Relaxed structures: Pm-3n W(100) on Fm-3m YSe(100)

5 cells of W(100) on 8 of YSe(100), with [02-1] along [001]; the film is strained by +1.9% and +1.9% in the plane and −0.9% along its normal. The learned potential PET-MAD placed the film on the substrate, for up to three pairs of terminations. DFT then relaxed up to 6 Å on each side of the interface, with the rest of the substrate held and the rest of the film rigid, and the same atoms of each slab alone.

The interface (Se40W100Y40), relaxed in r2SCAN+rVV10:
180
Lattice="8.1197 8.1197 0 -8.1197 8.1197 0 0 0 38.4" pbc="T T F"
Se -2.03 6.088 6.591
Se 2.03 6.088 6.591
Se -6.09 10.147 6.591
Se -2.03 10.147 6.591
Se 2.03 10.147 6.591
Se 6.09 10.147 6.591
Se -2.03 14.207 6.591
Se 2.03 14.207 6.591
Y 0 4.057 6.989
Y -4.06 8.117 6.989
Y 0 8.117 6.989
Y 4.059 8.117 6.989
Y -4.06 12.177 6.989
Y 0 12.177 6.989
Y 4.059 12.177 6.989
Y 0 16.236 6.989
Y -2.03 6.083 9.565
Y 2.03 6.083 9.565
Y -6.09 10.143 9.565
Y -2.03 10.143 9.565
Y 2.03 10.143 9.565
Y 6.09 10.143 9.565
Y -2.03 14.203 9.565
Y 2.03 14.203 9.565
Se -0.001 4.055 9.711
Se -4.061 8.115 9.711
Se -0.001 8.115 9.711
Se 4.059 8.115 9.711
Se -4.061 12.175 9.711
Se -0.001 12.175 9.711
Se 4.059 12.175 9.711
Se -0.001 16.235 9.711
Y 0 0 12.503
Se -2.03 2.03 12.503
Se 2.03 2.03 12.503
Y -4.06 4.06 12.503
Y 0 4.06 12.503
Y 4.06 4.06 12.503
Se -6.09 6.09 12.503
Se -2.03 6.09 12.503
Se 2.03 6.09 12.503
Se 6.09 6.09 12.503
Y -4.06 8.12 12.503
Y 0 8.12 12.503
Y 4.06 8.12 12.503
Se -2.03 10.15 12.503
Se 2.03 10.15 12.503
Y 0 12.18 12.503
Y -2.026 2.032 15.299
Y 2.035 6.091 15.331
Se -8.108 8.12 15.281
Se 4.056 12.18 15.281
Se -0.026 4.096 15.37
Y -6.085 6.091 15.422
Se -0.002 8.124 15.425
Se 4.095 8.087 15.37
Se -4.05 12.178 15.424
Y 2.005 2.047 15.462
Y -2.089 6.131 15.463
Se -4.091 8.158 15.472
Y 2.064 10.134 15.461
Y -2.025 10.152 15.496
Se 0.041 12.145 15.473
Y -1.963 14.169 15.463
Se -2.024 2.033 18.019
Y -3.973 4.08 18.084
Se 2.037 6.092 18.075
Y 8.046 8.106 18.084
Y -0.142 4.152 18.315
Y 4.217 8.03 18.316
Se 1.8 2.175 18.376
Y 4.066 4.144 18.441
Se -6.083 6.093 18.397
Se -2.194 6.254 18.432
Y 0.008 8.041 18.442
Se 2.275 10.009 18.376
Se -2.023 10.153 18.355
Se -1.851 14.051 18.432
Y -4.374 8.344 18.557
Y 0.33 11.96 18.56
W 2.039 6.094 20.67
W 0.438 1.305 20.762
W 3.64 10.884 20.762
W 2.438 3.223 20.873
W -2.418 4.845 20.863
W -4.886 5.629 20.877
W 6.495 7.342 20.863
W -2.756 7.615 20.86
W 1.64 8.967 20.871
W -0.8 9.784 20.919
W -3.243 10.523 20.919
W -1.287 12.692 20.862
W 0.843 14.679 20.877
W -0.01 4.073 21.138
W 4.086 8.116 21.138
W -2.02 2.033 21.816
W 4.375 5.274 21.811
W -0.299 6.914 21.811
W -5.208 8.504 21.809
W 1.167 11.803 21.809
W -4.061 4.064 23.245
W -6.08 6.094 23.229
W -3.235 6.504 23.245
W -8.1 8.124 23.246
W -0.806 13.804 23.245
W 0.836 2.407 23.28
W -1.234 4.484 23.317
W 1.655 4.884 23.293
W 2.423 7.304 23.293
W 5.313 7.703 23.318
W -2.415 8.93 23.279
W 0.418 9.345 23.264
W 3.242 9.78 23.28
W -4.458 10.962 23.264
W -1.627 11.377 23.279
W -2.021 2.034 24.413
W 4.468 5.277 24.41
W -0.391 6.911 24.41
W -5.256 8.524 24.396
W 1.214 11.784 24.395
W 0.414 1.222 25.733
W 2.448 3.251 25.731
W 0.009 4.064 25.734
W -2.424 4.875 25.731
W -4.863 5.688 25.734
W 2.038 6.094 25.733
W 6.505 7.312 25.734
W -2.834 7.718 25.733
W 4.072 8.123 25.731
W 1.633 8.936 25.734
W -0.8 9.747 25.731
W -3.239 10.56 25.734
W 3.662 10.966 25.733
W -1.21 12.59 25.733
W 0.824 14.619 25.731
W -2.02 2.034 26.961
W 4.476 5.282 26.961
W -0.396 6.906 26.961
W -5.268 8.53 26.961
W 1.228 11.778 26.961
W 0.014 0.014 28.233
W 0.818 2.427 28.231
W -1.207 4.47 28.216
W 1.638 4.886 28.233
W -6.079 6.094 28.216
W -3.234 6.51 28.233
W 2.442 7.299 28.231
W 5.288 7.718 28.216
W -2.43 8.923 28.231
W 0.417 9.342 28.216
W 3.262 9.758 28.233
W -4.455 10.966 28.216
W -1.61 11.382 28.233
W 4.066 12.171 28.231
W -0.806 13.795 28.231
W -2.019 2.031 29.475
W 4.477 5.279 29.475
W -0.395 6.902 29.475
W -5.267 8.527 29.475
W 1.229 11.774 29.475
W 2.444 3.253 30.628
W 0.026 4.059 30.627
W -2.428 4.877 30.628
W -4.846 5.683 30.627
W 6.522 7.307 30.627
W 4.068 8.125 30.628
W 1.65 8.931 30.627
W -0.804 9.748 30.628
W -3.222 10.555 30.627
W 0.82 14.62 30.628
W 0.42 1.222 30.856
W 2.044 6.094 30.856
W -2.828 7.718 30.856
W 3.668 10.966 30.856
W -1.204 12.59 30.856
W -2.019 2.029 31.827
W 4.477 5.277 31.827
W -0.395 6.901 31.827
W -5.267 8.525 31.827
W 1.229 11.773 31.827

The strained slab of Pm-3n W(100) alone (W100), relaxed in r2SCAN+rVV10:
100
Lattice="8.1197 8.1197 0 -8.1197 8.1197 0 0 0 24" pbc="T T F"
W 0.419 1.224 6.485
W 2.043 6.096 6.485
W -2.829 7.72 6.485
W 3.667 10.968 6.485
W -1.205 12.592 6.485
W 2.43 3.263 6.591
W 0.035 4.056 6.593
W -2.442 4.886 6.591
W -4.837 5.68 6.593
W 6.531 7.304 6.593
W 4.054 8.134 6.591
W 1.659 8.928 6.593
W -0.818 9.758 6.591
W -3.213 10.552 6.593
W 0.806 14.63 6.591
W -2.018 2.036 7.434
W 4.478 5.284 7.434
W -0.394 6.908 7.434
W -5.266 8.532 7.434
W 1.23 11.78 7.434
W 0.013 0.022 8.917
W 0.821 2.424 8.916
W -1.206 4.472 8.912
W 1.637 4.894 8.917
W -6.078 6.096 8.912
W -3.235 6.518 8.917
W 2.445 7.296 8.916
W 5.289 7.72 8.912
W -2.426 8.92 8.916
W 0.417 9.343 8.912
W 3.261 9.766 8.917
W -4.454 10.967 8.912
W -1.611 11.389 8.917
W 4.069 12.168 8.916
W -0.803 13.792 8.916
W -2.018 2.035 10.062
W 4.477 5.283 10.062
W -0.395 6.907 10.062
W -5.266 8.531 10.062
W 1.23 11.779 10.062
W 0.416 1.223 11.373
W 2.45 3.252 11.371
W 0.011 4.065 11.374
W -2.422 4.876 11.371
W -4.861 5.689 11.374
W 2.04 6.095 11.373
W 6.507 7.313 11.374
W -2.832 7.719 11.373
W 4.074 8.124 11.371
W 1.635 8.937 11.374
W -0.798 9.748 11.371
W -3.237 10.561 11.374
W 3.664 10.967 11.373
W -1.208 12.591 11.373
W 0.826 14.62 11.371
W -2.018 2.035 12.601
W 4.478 5.283 12.601
W -0.394 6.907 12.601
W -5.266 8.531 12.601
W 1.23 11.779 12.601
W 0.016 0.015 13.873
W 0.82 2.429 13.871
W -4.051 4.053 13.871
W -1.205 4.472 13.856
W 1.64 4.887 13.873
W -6.077 6.096 13.856
W -3.232 6.511 13.873
W 2.444 7.301 13.871
W 5.291 7.72 13.856
W -2.428 8.925 13.871
W 0.419 9.344 13.856
W 3.264 9.759 13.873
W -4.453 10.968 13.856
W -1.608 11.383 13.873
W -0.804 13.796 13.871
W -2.017 2.032 15.115
W 4.479 5.28 15.115
W -0.393 6.904 15.115
W -5.265 8.528 15.115
W 1.231 11.776 15.115
W 2.446 3.254 16.268
W 0.028 4.06 16.267
W -2.426 4.878 16.268
W -4.844 5.684 16.267
W 6.524 7.308 16.267
W 4.07 8.126 16.268
W 1.652 8.932 16.267
W -0.802 9.75 16.268
W -3.22 10.556 16.267
W 0.822 14.622 16.268
W 0.422 1.223 16.496
W 2.046 6.095 16.496
W -2.826 7.719 16.496
W 3.67 10.967 16.496
W -1.202 12.591 16.496
W -2.017 2.03 17.467
W 4.479 5.278 17.467
W -0.393 6.902 17.467
W -5.264 8.526 17.467
W 1.231 11.774 17.467

The interface (Se40W100Y40), relaxed in r2SCAN+rVV10:
180
Lattice="8.1197 8.1197 0 -8.1197 8.1197 0 0 0 38.4" pbc="T T F"
Se -2.03 6.088 6.692
Se 2.03 6.088 6.692
Se -6.09 10.147 6.692
Se -2.03 10.147 6.692
Se 2.03 10.147 6.692
Se 6.09 10.147 6.692
Se -2.03 14.207 6.692
Se 2.03 14.207 6.692
Y 0 4.057 7.09
Y -4.06 8.117 7.09
Y 0 8.117 7.09
Y 4.059 8.117 7.09
Y -4.06 12.177 7.09
Y 0 12.177 7.09
Y 4.059 12.177 7.09
Y 0 16.236 7.09
Y -2.03 6.083 9.666
Y 2.03 6.083 9.666
Y -6.09 10.143 9.666
Y -2.03 10.143 9.666
Y 2.03 10.143 9.666
Y 6.09 10.143 9.666
Y -2.03 14.203 9.666
Y 2.03 14.203 9.666
Se -0.001 4.055 9.812
Se -4.061 8.115 9.812
Se -0.001 8.115 9.812
Se 4.059 8.115 9.812
Se -4.061 12.175 9.812
Se -0.001 12.175 9.812
Se 4.059 12.175 9.812
Se -0.001 16.235 9.812
Y 0 0 12.604
Se -2.03 2.03 12.604
Se 2.03 2.03 12.604
Y -4.06 4.06 12.604
Y 0 4.06 12.604
Y 4.06 4.06 12.604
Se -6.09 6.09 12.604
Se -2.03 6.09 12.604
Se 2.03 6.09 12.604
Se 6.09 6.09 12.604
Y -4.06 8.12 12.604
Y 0 8.12 12.604
Y 4.06 8.12 12.604
Se -2.03 10.15 12.604
Se 2.03 10.15 12.604
Y 0 12.18 12.604
Y -2.035 6.111 15.445
Y 2.033 14.193 15.429
Se -0.029 16.191 15.43
Y 1.965 1.995 15.479
Se -4.011 4.073 15.524
Se -0.019 4.065 15.538
Y 2.013 6.085 15.463
Se 4.082 8.082 15.526
Se -4.069 8.152 15.503
Se 0.01 8.181 15.502
Y 6.111 10.125 15.524
Y 2.089 10.186 15.478
Y -2.024 14.125 15.518
Se 4.003 4.028 15.588
Se 0.026 12.148 15.596
Y -2.051 10.194 15.67
Se -1.92 6.446 18.149
Se -5.949 6.201 18.199
Se 1.868 6.246 18.245
Se 2.374 10.135 18.241
Se 1.733 2.045 18.291
Y -0.098 15.941 18.261
Se -1.96 1.959 18.37
Se -2.098 13.946 18.397
Y -3.857 4.29 18.559
Se -2.115 10.367 18.688
Y 0.413 12.166 18.782
Y 3.672 4.075 18.968
Y -0.235 4.191 19.061
Y 4.178 8.013 19.308
Y 0.168 8.539 19.312
Y -4.515 8.378 19.509
W -2.445 6.765 20.595
W -0.146 1.112 20.797
W 1.735 5.991 20.831
W 2.832 10.767 20.778
W -1.835 12.387 20.759
W -4.174 5.083 21.775
W -2.551 9.934 21.772
W -0.951 14.893 21.777
W 0.781 3.491 21.883
W 2.325 8.364 21.895
W -2.16 3.04 21.991
W 3.574 3.888 22.031
W 4.337 6.296 22.004
W -6.257 7.16 22.036
W 0.302 10.457 21.957
W 1.048 12.88 21.985
W -1.156 5.384 22.091
W -0.461 7.951 22.127
W 5.148 8.756 22.093
W -5.448 9.627 22.129
W -3.368 7.555 22.944
W -0.129 1.074 23.195
W 3.129 10.808 23.196
W -1.734 12.429 23.183
W 1.535 5.944 23.252
W -2.972 4.721 24.404
W 3.974 5.121 24.446
W -5.381 5.536 24.405
W 5.995 7.143 24.424
W 1.107 8.778 24.444
W -1.356 9.594 24.407
W -3.758 10.39 24.421
W 0.694 11.61 24.417
W 0.276 14.448 24.408
W 1.903 3.097 24.452
W -0.514 3.884 24.46
W -0.931 6.748 24.481
W 3.536 7.967 24.458
W -5.804 8.355 24.462
W 5.575 9.999 24.458
W -3.366 7.565 25.617
W -0.116 1.053 25.721
W 1.528 5.929 25.732
W 3.139 10.818 25.71
W -1.728 12.423 25.7
W -2.143 3.093 26.92
W 0.702 3.501 26.92
W 3.543 3.905 26.918
W -4.17 5.125 26.92
W -1.329 5.529 26.918
W 4.353 6.341 26.92
W -6.2 7.153 26.918
W -0.519 7.965 26.92
W 2.326 8.372 26.92
W 5.167 8.777 26.918
W -5.391 9.589 26.92
W -2.546 9.996 26.92
W 0.295 10.401 26.918
W 1.105 12.837 26.92
W -0.922 14.868 26.92
W -0.111 1.063 28.222
W 1.513 5.935 28.222
W -3.359 7.559 28.222
W 3.137 10.806 28.222
W -1.735 12.43 28.222
W 1.913 3.095 29.362
W -0.502 3.901 29.362
W -2.958 4.719 29.362
W 3.953 5.124 29.367
W -5.374 5.525 29.362
W -0.919 6.748 29.367
W 5.993 7.149 29.362
W 3.537 7.967 29.362
W -5.791 8.372 29.367
W 1.122 8.773 29.362
W -1.334 9.591 29.362
W 5.577 9.996 29.367
W -3.75 10.397 29.362
W 0.705 11.62 29.367
W 0.289 14.463 29.362
W -0.108 1.058 30.853
W 1.516 5.93 30.853
W -3.356 7.554 30.853
W 3.14 10.802 30.853
W -1.732 12.426 30.853
W -2.142 3.086 31.662
W 3.549 3.909 31.664
W -1.323 5.533 31.664
W 4.354 6.333 31.662
W -6.195 7.157 31.664
W -0.518 7.957 31.662
W 5.173 8.781 31.664
W -5.39 9.581 31.662
W 0.301 10.405 31.664
W 1.106 12.829 31.662
W 0.705 3.507 31.755
W -4.167 5.131 31.755
W 2.329 8.379 31.755
W -2.543 10.003 31.755
W -0.919 14.875 31.755

The strained slab of Pm-3n W(100) alone (W100), relaxed in r2SCAN+rVV10:
100
Lattice="8.1197 8.1197 0 -8.1197 8.1197 0 0 0 24" pbc="T T F"
W -0.109 1.098 6.531
W 1.515 5.97 6.531
W -3.357 7.594 6.532
W 3.139 10.842 6.532
W -1.733 12.466 6.532
W 0.703 3.534 7.561
W -4.169 5.158 7.561
W 2.327 8.406 7.561
W -2.545 10.03 7.561
W -0.921 14.902 7.561
W -2.137 3.124 7.695
W 3.543 3.942 7.695
W -1.328 5.566 7.695
W 4.358 6.372 7.695
W -6.2 7.19 7.695
W -0.513 7.996 7.695
W 5.167 8.814 7.695
W -5.385 9.62 7.695
W 0.296 10.438 7.695
W 1.111 12.868 7.695
W -0.109 1.097 8.889
W 1.515 5.969 8.889
W -3.357 7.593 8.889
W 3.139 10.841 8.889
W -1.733 12.465 8.889
W 1.917 3.128 10.107
W -0.51 3.939 10.107
W -2.955 4.752 10.107
W -5.382 5.563 10.107
W 5.986 7.187 10.107
W 3.541 8 10.107
W 1.114 8.811 10.107
W -1.331 9.624 10.107
W -3.758 10.435 10.107
W 0.293 14.496 10.107
W 3.951 5.158 10.152
W -0.921 6.782 10.152
W -5.793 8.405 10.152
W 5.575 10.029 10.152
W 0.703 11.653 10.152
W -0.109 1.098 11.421
W 1.515 5.97 11.421
W -3.356 7.594 11.421
W 3.139 10.842 11.421
W -1.733 12.466 11.421
W -2.141 3.126 12.619
W 0.704 3.534 12.619
W 3.545 3.938 12.617
W -4.168 5.158 12.619
W -1.327 5.562 12.617
W 4.355 6.374 12.619
W -6.198 7.186 12.617
W -0.517 7.998 12.619
W 2.328 8.405 12.619
W 5.169 8.81 12.617
W -5.389 9.622 12.619
W -2.544 10.029 12.619
W 0.298 10.434 12.617
W 1.107 12.87 12.619
W -0.92 14.901 12.619
W -0.109 1.096 13.921
W 1.515 5.968 13.921
W -3.357 7.592 13.921
W 3.139 10.84 13.921
W -1.733 12.463 13.921
W 1.916 3.128 15.06
W -0.5 3.934 15.06
W -2.956 4.752 15.06
W 3.955 5.157 15.066
W -5.372 5.558 15.06
W -0.917 6.781 15.066
W 5.996 7.182 15.06
W 3.54 8 15.06
W -5.789 8.405 15.066
W 1.124 8.806 15.06
W -1.332 9.624 15.06
W 5.579 10.029 15.066
W -3.748 10.43 15.06
W 0.707 11.653 15.066
W 0.292 14.496 15.06
W -0.106 1.091 16.552
W 1.518 5.963 16.552
W -3.354 7.587 16.552
W 3.142 10.835 16.552
W -1.73 12.459 16.552
W -2.14 3.119 17.361
W 3.551 3.942 17.363
W -1.321 5.566 17.363
W 4.356 6.367 17.361
W -6.193 7.19 17.363
W -0.516 7.991 17.361
W 5.175 8.814 17.363
W -5.388 9.614 17.361
W 0.303 10.438 17.363
W 1.108 12.862 17.361
W 0.707 3.54 17.454
W -4.165 5.164 17.454
W 2.331 8.412 17.454
W -2.541 10.036 17.454
W -0.917 14.908 17.454
